Relaxed surfaces of MnNi3 (Pm-3m)

Miller indices refer to the conventional cell with roughly a = 3.6 Å. A slab's termination, or an adsorbate's site, needn't be the most stable one. Unless it was free, the lattice is the bulk crystal's, which may come from another functional.

A (111) slab (5 Mn and 15 Ni atoms, net moment 27.1 μB), relaxed in RPBE:
20
Lattice="5.1013 0 0 2.5506 4.4178 0 0 0 22.6103" pbc="T T F"
Mn 0 0 7.081
Ni 2.551 0.003 7.196
Ni 1.278 2.207 7.196
Ni 3.823 2.207 7.196
Ni 1.267 0.731 9.22
Ni 3.835 0.731 9.22
Mn 5.101 2.945 9.229
Ni 2.551 2.955 9.22
Mn 2.551 1.473 11.305
Ni 5.101 1.473 11.305
Ni 3.826 3.682 11.305
Ni 6.377 3.682 11.305
Mn 0 0 13.381
Ni 3.835 2.214 13.39
Ni 6.368 2.214 13.39
Ni 5.101 4.408 13.39
Ni 1.278 0.738 15.414
Ni 3.823 0.738 15.414
Ni 2.551 2.942 15.414
Mn 5.101 2.945 15.53

A (111) slab with H added as an adsorbate (1 H, 15 Mn and 45 Ni atoms, net moment 81.1 μB), relaxed in RPBE with the first 36 atoms held:
61
Lattice="7.6519 4.4178 0 0 8.8356 0 0 0 22.6103" pbc="T T F"
Mn 0 0 5.831
Mn 2.551 4.418 5.831
Mn 5.101 8.836 5.831
Ni 1.278 2.207 5.946
Ni 3.823 2.207 5.946
Ni 0 4.421 5.946
Ni 5.101 4.421 5.946
Ni 1.272 6.625 5.946
Ni 3.829 6.625 5.946
Ni 6.374 6.625 5.946
Ni 2.551 8.839 5.946
Ni 6.38 11.043 5.946
Ni 1.267 0.731 7.97
Mn 0 2.945 7.979
Mn 5.101 2.945 7.979
Ni 2.551 2.955 7.97
Ni 1.284 5.149 7.97
Ni 3.817 5.149 7.97
Ni 6.385 5.149 7.97
Ni 0 7.373 7.97
Mn 2.551 7.363 7.979
Ni 5.101 7.373 7.97
Ni 3.835 9.567 7.97
Ni 6.368 9.567 7.97
Ni 0 1.473 10.055
Mn 2.551 1.473 10.055
Ni 1.275 3.682 10.055
Ni 3.826 3.682 10.055
Ni 6.377 3.682 10.055
Mn 0 5.89 10.055
Ni 2.551 5.89 10.055
Mn 5.101 5.89 10.055
Ni 1.275 8.099 10.055
Ni 3.826 8.099 10.055
Ni 6.377 8.099 10.055
Ni 5.101 10.308 10.055
Mn 0 0 12.128
Ni 1.268 2.211 12.143
Ni 3.836 2.215 12.136
Ni 0 4.406 12.136
Mn 2.551 4.418 12.129
Ni 5.103 4.411 12.143
Ni 1.281 6.632 12.143
Ni 3.816 6.632 12.136
Ni 6.384 6.629 12.143
Ni 2.549 8.829 12.143
Mn 5.101 8.836 12.129
Ni 6.371 11.05 12.143
Ni 1.273 0.735 14.204
Ni 2.552 2.938 14.161
Ni 1.268 5.157 14.161
Ni 3.832 5.159 14.161
Ni 6.379 5.153 14.204
Ni 0 7.366 14.204
Ni 5.1 7.355 14.161
Ni 3.82 9.577 14.161
Ni 6.384 9.575 14.161
Mn 5.092 2.94 14.278
Mn 0 2.955 14.278
Mn 2.56 7.358 14.278
H 0 0 15.099

A (111) slab with H added as an adsorbate (1 H, 15 Mn and 45 Ni atoms, net moment 81.2 μB), relaxed in RPBE with the first 36 atoms held:
61
Lattice="7.6519 4.4178 0 0 8.8356 0 0 0 22.6103" pbc="T T F"
Mn 0 0 5.831
Mn 2.551 4.418 5.831
Mn 5.101 8.836 5.831
Ni 1.278 2.207 5.946
Ni 3.823 2.207 5.946
Ni 0 4.421 5.946
Ni 5.101 4.421 5.946
Ni 1.272 6.625 5.946
Ni 3.829 6.625 5.946
Ni 6.374 6.625 5.946
Ni 2.551 8.839 5.946
Ni 6.38 11.043 5.946
Ni 1.267 0.731 7.97
Mn 0 2.945 7.979
Mn 5.101 2.945 7.979
Ni 2.551 2.955 7.97
Ni 1.284 5.149 7.97
Ni 3.817 5.149 7.97
Ni 6.385 5.149 7.97
Ni 0 7.373 7.97
Mn 2.551 7.363 7.979
Ni 5.101 7.373 7.97
Ni 3.835 9.567 7.97
Ni 6.368 9.567 7.97
Ni 0 1.473 10.055
Mn 2.551 1.473 10.055
Ni 1.275 3.682 10.055
Ni 3.826 3.682 10.055
Ni 6.377 3.682 10.055
Mn 0 5.89 10.055
Ni 2.551 5.89 10.055
Mn 5.101 5.89 10.055
Ni 1.275 8.099 10.055
Ni 3.826 8.099 10.055
Ni 6.377 8.099 10.055
Ni 5.101 10.308 10.055
Mn 0 -0.001 12.133
Ni 1.27 2.213 12.138
Ni 3.835 2.213 12.139
Ni 0 4.404 12.145
Mn 2.553 4.418 12.13
Ni 1.284 6.63 12.139
Ni 3.817 6.631 12.139
Ni 6.382 6.63 12.138
Mn 5.099 8.836 12.13
Ni 6.368 11.048 12.139
Ni 5.108 4.41 12.15
Ni 2.544 8.828 12.15
Ni 2.562 2.946 14.163
Ni 1.273 5.149 14.165
Ni 6.377 5.148 14.201
Ni 3.833 5.161 14.167
Ni 0 7.34 14.166
Ni 5.089 7.364 14.163
Ni 1.275 9.566 14.201
Ni 3.818 9.578 14.167
Ni 6.379 9.567 14.165
Mn 0 2.949 14.272
Mn 2.548 7.358 14.281
Mn 5.104 11.776 14.281
H 0 1.242 15.173

A (111) slab with H added as an adsorbate (1 H, 15 Mn and 45 Ni atoms, net moment 81.5 μB), relaxed in RPBE with the first 36 atoms held:
61
Lattice="7.6519 4.4178 0 0 8.8356 0 0 0 22.6103" pbc="T T F"
Mn 0 0 5.831
Mn 2.551 4.418 5.831
Mn 5.101 8.836 5.831
Ni 1.278 2.207 5.946
Ni 3.823 2.207 5.946
Ni 0 4.421 5.946
Ni 5.101 4.421 5.946
Ni 1.272 6.625 5.946
Ni 3.829 6.625 5.946
Ni 6.374 6.625 5.946
Ni 2.551 8.839 5.946
Ni 6.38 11.043 5.946
Ni 1.267 0.731 7.97
Mn 0 2.945 7.979
Mn 5.101 2.945 7.979
Ni 2.551 2.955 7.97
Ni 1.284 5.149 7.97
Ni 3.817 5.149 7.97
Ni 6.385 5.149 7.97
Ni 0 7.373 7.97
Mn 2.551 7.363 7.979
Ni 5.101 7.373 7.97
Ni 3.835 9.567 7.97
Ni 6.368 9.567 7.97
Ni 0 1.473 10.055
Mn 2.551 1.473 10.055
Ni 1.275 3.682 10.055
Ni 3.826 3.682 10.055
Ni 6.377 3.682 10.055
Mn 0 5.89 10.055
Ni 2.551 5.89 10.055
Mn 5.101 5.89 10.055
Ni 1.275 8.099 10.055
Ni 3.826 8.099 10.055
Ni 6.377 8.099 10.055
Ni 5.101 10.308 10.055
Ni 1.268 2.218 12.139
Ni 3.836 2.214 12.141
Ni 0.001 4.411 12.139
Mn 2.555 4.422 12.134
Ni 5.101 4.418 12.132
Mn 7.647 4.422 12.134
Ni 1.283 6.636 12.139
Ni 3.817 6.63 12.147
Ni 6.385 6.63 12.147
Ni 2.55 8.828 12.139
Mn 5.101 8.833 12.135
Ni 6.366 11.05 12.141
Ni 1.271 0.739 14.16
Ni 2.538 2.936 14.165
Ni 1.28 5.157 14.16
Ni 3.832 5.156 14.216
Ni 6.371 5.156 14.216
Ni 0.012 7.354 14.165
Ni 5.101 7.38 14.176
Ni 3.824 9.58 14.166
Ni 6.379 9.58 14.166
Mn 5.101 2.948 14.275
Mn 2.552 7.369 14.279
Mn 7.65 7.369 14.279
H 5.101 4.635 15.197

A (111) slab with Cl added as an adsorbate (1 Cl, 15 Mn and 45 Ni atoms, net moment 81.4 μB), relaxed in RPBE with the first 36 atoms held:
61
Lattice="7.6519 4.4178 0 0 8.8356 0 0 0 22.6103" pbc="T T F"
Mn 0 0 5.831
Mn 2.551 4.418 5.831
Mn 5.101 8.836 5.831
Ni 1.278 2.207 5.946
Ni 3.823 2.207 5.946
Ni 0 4.421 5.946
Ni 5.101 4.421 5.946
Ni 1.272 6.625 5.946
Ni 3.829 6.625 5.946
Ni 6.374 6.625 5.946
Ni 2.551 8.839 5.946
Ni 6.38 11.043 5.946
Ni 1.267 0.731 7.97
Mn 0 2.945 7.979
Mn 5.101 2.945 7.979
Ni 2.551 2.955 7.97
Ni 1.284 5.149 7.97
Ni 3.817 5.149 7.97
Ni 6.385 5.149 7.97
Ni 0 7.373 7.97
Mn 2.551 7.363 7.979
Ni 5.101 7.373 7.97
Ni 3.835 9.567 7.97
Ni 6.368 9.567 7.97
Ni 0 1.473 10.055
Mn 2.551 1.473 10.055
Ni 1.275 3.682 10.055
Ni 3.826 3.682 10.055
Ni 6.377 3.682 10.055
Mn 0 5.89 10.055
Ni 2.551 5.89 10.055
Mn 5.101 5.89 10.055
Ni 1.275 8.099 10.055
Ni 3.826 8.099 10.055
Ni 6.377 8.099 10.055
Ni 5.101 10.308 10.055
Ni 3.832 2.22 12.148
Mn 2.554 4.416 12.144
Ni 5.094 4.407 12.148
Mn 7.65 4.422 12.122
Ni 1.285 6.633 12.132
Ni 6.384 6.633 12.133
Ni 2.548 8.826 12.133
Mn 5.097 8.835 12.122
Ni 7.651 8.824 12.132
Ni 1.28 2.226 12.16
Ni 3.814 6.614 12.16
Ni 6.357 11.056 12.15
Ni 1.236 5.177 14.141
Ni 6.396 5.17 14.146
Ni 3.822 9.547 14.146
Ni 2.514 2.928 14.222
Ni 3.822 5.195 14.222
Ni 0.001 7.365 14.155
Ni 5.112 7.367 14.161
Ni 1.277 9.56 14.161
Ni 6.375 9.57 14.155
Mn 2.544 7.37 14.275
Mn 7.643 7.365 14.275
Mn 5.124 11.768 14.301
Cl 3.712 3.747 16.079

A (111) slab with Cl added as an adsorbate (1 Cl, 15 Mn and 45 Ni atoms, net moment 81.3 μB), relaxed in RPBE with the first 36 atoms held:
61
Lattice="7.6519 4.4178 0 0 8.8356 0 0 0 22.6103" pbc="T T F"
Mn 0 0 5.831
Mn 2.551 4.418 5.831
Mn 5.101 8.836 5.831
Ni 1.278 2.207 5.946
Ni 3.823 2.207 5.946
Ni 0 4.421 5.946
Ni 5.101 4.421 5.946
Ni 1.272 6.625 5.946
Ni 3.829 6.625 5.946
Ni 6.374 6.625 5.946
Ni 2.551 8.839 5.946
Ni 6.38 11.043 5.946
Ni 1.267 0.731 7.97
Mn 0 2.945 7.979
Mn 5.101 2.945 7.979
Ni 2.551 2.955 7.97
Ni 1.284 5.149 7.97
Ni 3.817 5.149 7.97
Ni 6.385 5.149 7.97
Ni 0 7.373 7.97
Mn 2.551 7.363 7.979
Ni 5.101 7.373 7.97
Ni 3.835 9.567 7.97
Ni 6.368 9.567 7.97
Ni 0 1.473 10.055
Mn 2.551 1.473 10.055
Ni 1.275 3.682 10.055
Ni 3.826 3.682 10.055
Ni 6.377 3.682 10.055
Mn 0 5.89 10.055
Ni 2.551 5.89 10.055
Mn 5.101 5.89 10.055
Ni 1.275 8.099 10.055
Ni 3.826 8.099 10.055
Ni 6.377 8.099 10.055
Ni 5.101 10.308 10.055
Mn 0 0 12.142
Ni 1.268 2.203 12.147
Ni 3.837 2.216 12.132
Ni 0 4.405 12.132
Mn 2.551 4.418 12.125
Ni 5.11 4.414 12.147
Ni 1.274 6.636 12.147
Ni 3.815 6.633 12.132
Ni 6.384 6.621 12.147
Ni 2.542 8.832 12.147
Mn 5.101 8.836 12.125
Ni 6.378 11.054 12.147
Ni 1.3 0.75 14.221
Ni 2.561 2.949 14.156
Ni 1.274 5.143 14.156
Ni 3.817 5.161 14.156
Ni 6.352 5.168 14.221
Ni 0 7.335 14.221
Ni 5.091 7.367 14.156
Ni 3.835 9.579 14.156
Ni 6.378 9.561 14.156
Mn 5.082 2.934 14.261
Mn 0 2.968 14.261
Mn 2.57 7.352 14.261
Cl 0 0 16.022

A (111) slab with Cl added as an adsorbate (1 Cl, 15 Mn and 45 Ni atoms, net moment 81.8 μB), relaxed in RPBE with the first 36 atoms held:
61
Lattice="7.6519 4.4178 0 0 8.8356 0 0 0 22.6103" pbc="T T F"
Mn 0 0 5.831
Mn 2.551 4.418 5.831
Mn 5.101 8.836 5.831
Ni 1.278 2.207 5.946
Ni 3.823 2.207 5.946
Ni 0 4.421 5.946
Ni 5.101 4.421 5.946
Ni 1.272 6.625 5.946
Ni 3.829 6.625 5.946
Ni 6.374 6.625 5.946
Ni 2.551 8.839 5.946
Ni 6.38 11.043 5.946
Ni 1.267 0.731 7.97
Mn 0 2.945 7.979
Mn 5.101 2.945 7.979
Ni 2.551 2.955 7.97
Ni 1.284 5.149 7.97
Ni 3.817 5.149 7.97
Ni 6.385 5.149 7.97
Ni 0 7.373 7.97
Mn 2.551 7.363 7.979
Ni 5.101 7.373 7.97
Ni 3.835 9.567 7.97
Ni 6.368 9.567 7.97
Ni 0 1.473 10.055
Mn 2.551 1.473 10.055
Ni 1.275 3.682 10.055
Ni 3.826 3.682 10.055
Ni 6.377 3.682 10.055
Mn 0 5.89 10.055
Ni 2.551 5.89 10.055
Mn 5.101 5.89 10.055
Ni 1.275 8.099 10.055
Ni 3.826 8.099 10.055
Ni 6.377 8.099 10.055
Ni 5.101 10.308 10.055
Ni 1.266 2.213 12.131
Ni 3.834 2.215 12.131
Mn 2.54 4.424 12.145
Ni 5.1 4.408 12.131
Ni 3.818 6.633 12.131
Ni 6.386 6.631 12.131
Mn 0 8.823 12.145
Ni 2.552 8.825 12.131
Mn 5.112 8.842 12.145
Ni 0 4.417 12.157
Ni 1.276 6.627 12.157
Ni 6.376 11.045 12.157
Ni 1.282 0.748 14.156
Ni 2.558 2.933 14.156
Ni 1.296 5.142 14.232
Ni 3.84 5.154 14.156
Ni 6.37 5.166 14.156
Ni 0 7.387 14.232
Ni 5.094 7.351 14.156
Ni 3.812 9.572 14.156
Ni 6.356 9.56 14.232
Mn 0 2.921 14.258
Mn 5.08 2.957 14.258
Mn 2.572 7.375 14.258
Cl 0 5.89 16.044
